Relaxed crystal structures

Pd5Pb3 (C2/c), relaxed in r2SCAN:
{"group": "C2/c", "cell": {"a": 12.414, "b": 7.744, "c": 7.379, "beta": 121.24}, "sites": [["Pd", "4c", 0.25, 0.25, 0], ["Pd", "8f", 0.0791, 0.2476, 0.158], ["Pd", "8f", 0.1711, 0.0855, 0.5912], ["Pb", "4e", 0, 0.8892, 0.25], ["Pb", "8f", 0.1484, 0.4359, 0.5381]]}

CsPd3Pb5 (P6/mmm), relaxed in r2SCAN:
{"group": "P6/mmm", "cell": {"a": 5.717, "c": 9.626}, "sites": [["Cs", "1a", 0, 0, 0], ["Pd", "3g", 0.5, 0, 0.5], ["Pb", "1b", 0, 0, 0.5], ["Pb", "4h", "1/3", "2/3", 0.2554]]}

CsPd3TlPb4 (P6/mmm), relaxed in r2SCAN:
{"group": "P6/mmm", "cell": {"a": 5.685, "c": 9.775}, "sites": [["Cs", "1a", 0, 0, 0], ["Pd", "3g", 0.5, 0, 0.5], ["Tl", "1b", 0, 0, 0.5], ["Pb", "4h", "1/3", "2/3", 0.2602]]}

CsPd3Tl3Pb2 (P-3m1), relaxed in r2SCAN:
{"group": "P-3m1", "cell": {"a": 5.68, "c": 9.568}, "sites": [["Cs", "1a", 0, 0, 0], ["Pd", "3f", 0.5, 0, 0.5], ["Tl", "1b", 0, 0, 0.5], ["Pb", "2d", "1/3", "2/3", 0.2576], ["Tl", "2d", "1/3", "2/3", 0.746]]}

CsNaPd3Pb4 (P6/mmm), relaxed in r2SCAN:
{"group": "P6/mmm", "cell": {"a": 5.787, "c": 9.445}, "sites": [["Cs", "1a", 0, 0, 0], ["Pd", "3g", 0.5, 0, 0.5], ["Na", "1b", 0, 0, 0.5], ["Pb", "4h", "1/3", "2/3", 0.2624]]}

Cs2Pd3Pb4 (R-3m), relaxed in r2SCAN:
{"group": "R-3m", "cell": {"a": 5.975, "c": 30.358}, "sites": [["Cs", "6c", 0, 0, 0.1239], ["Pd", "9e", 0.5, 0, 0], ["Pb", "6c", 0, 0, 0.2628], ["Pb", "6c", 0, 0, 0.404]]}

CsPd3TlPb4 (P3m1), relaxed in r2SCAN:
{"group": "P3m1", "cell": {"a": 5.675, "c": 9.758}, "sites": [["Cs", "1a", 0, 0, 0], ["Pd", "3d", 0.5005, 0.4995, 0.4985], ["Pb", "1a", 0, 0, 0.5043], ["Pb", "1b", "1/3", "2/3", 0.2578], ["Pb", "1c", "2/3", "1/3", 0.2546], ["Tl", "1b", "1/3", "2/3", 0.7469], ["Pb", "1c", "2/3", "1/3", 0.7412]]}

CsPd3TlPb4 (Pmmm), relaxed in r2SCAN:
{"group": "Pmmm", "cell": {"a": 4.75, "b": 4.538, "c": 13.094}, "sites": [["Cs", "1f", 0.5, 0.5, 0], ["Pd", "2q", 0, 0, 0.3851], ["Pd", "1d", 0.5, 0, 0.5], ["Tl", "1g", 0, 0.5, 0.5], ["Pb", "2r", 0, 0.5, 0.2444], ["Pb", "2s", 0.5, 0, 0.2779]]}

RbPd3TlPb4 (P6/mmm), relaxed in r2SCAN:
{"group": "P6/mmm", "cell": {"a": 5.68, "c": 9.211}, "sites": [["Rb", "1a", 0, 0, 0], ["Pd", "3g", 0.5, 0, 0.5], ["Tl", "1b", 0, 0, 0.5], ["Pb", "4h", "1/3", "2/3", 0.2442]]}

CsPd3Tl2Pb3 (P3m1), relaxed in r2SCAN:
{"group": "P3m1", "cell": {"a": 5.686, "c": 9.681}, "sites": [["Cs", "1a", 0, 0, 0], ["Pd", "3d", 0.5002, 0.4998, 0.5004], ["Tl", "1a", 0, 0, 0.5082], ["Pb", "1b", "1/3", "2/3", 0.2596], ["Pb", "1c", "2/3", "1/3", 0.2597], ["Tl", "1b", "1/3", "2/3", 0.7455], ["Pb", "1c", "2/3", "1/3", 0.7406]]}

Pd3Tl4Pb2 (P6/mmm), relaxed in r2SCAN:
{"group": "P6/mmm", "cell": {"a": 5.681, "c": 7.838}, "sites": [["Pb", "1a", 0, 0, 0], ["Pd", "3g", 0.5, 0, 0.5], ["Pb", "1b", 0, 0, 0.5], ["Tl", "4h", "1/3", "2/3", 0.1953]]}
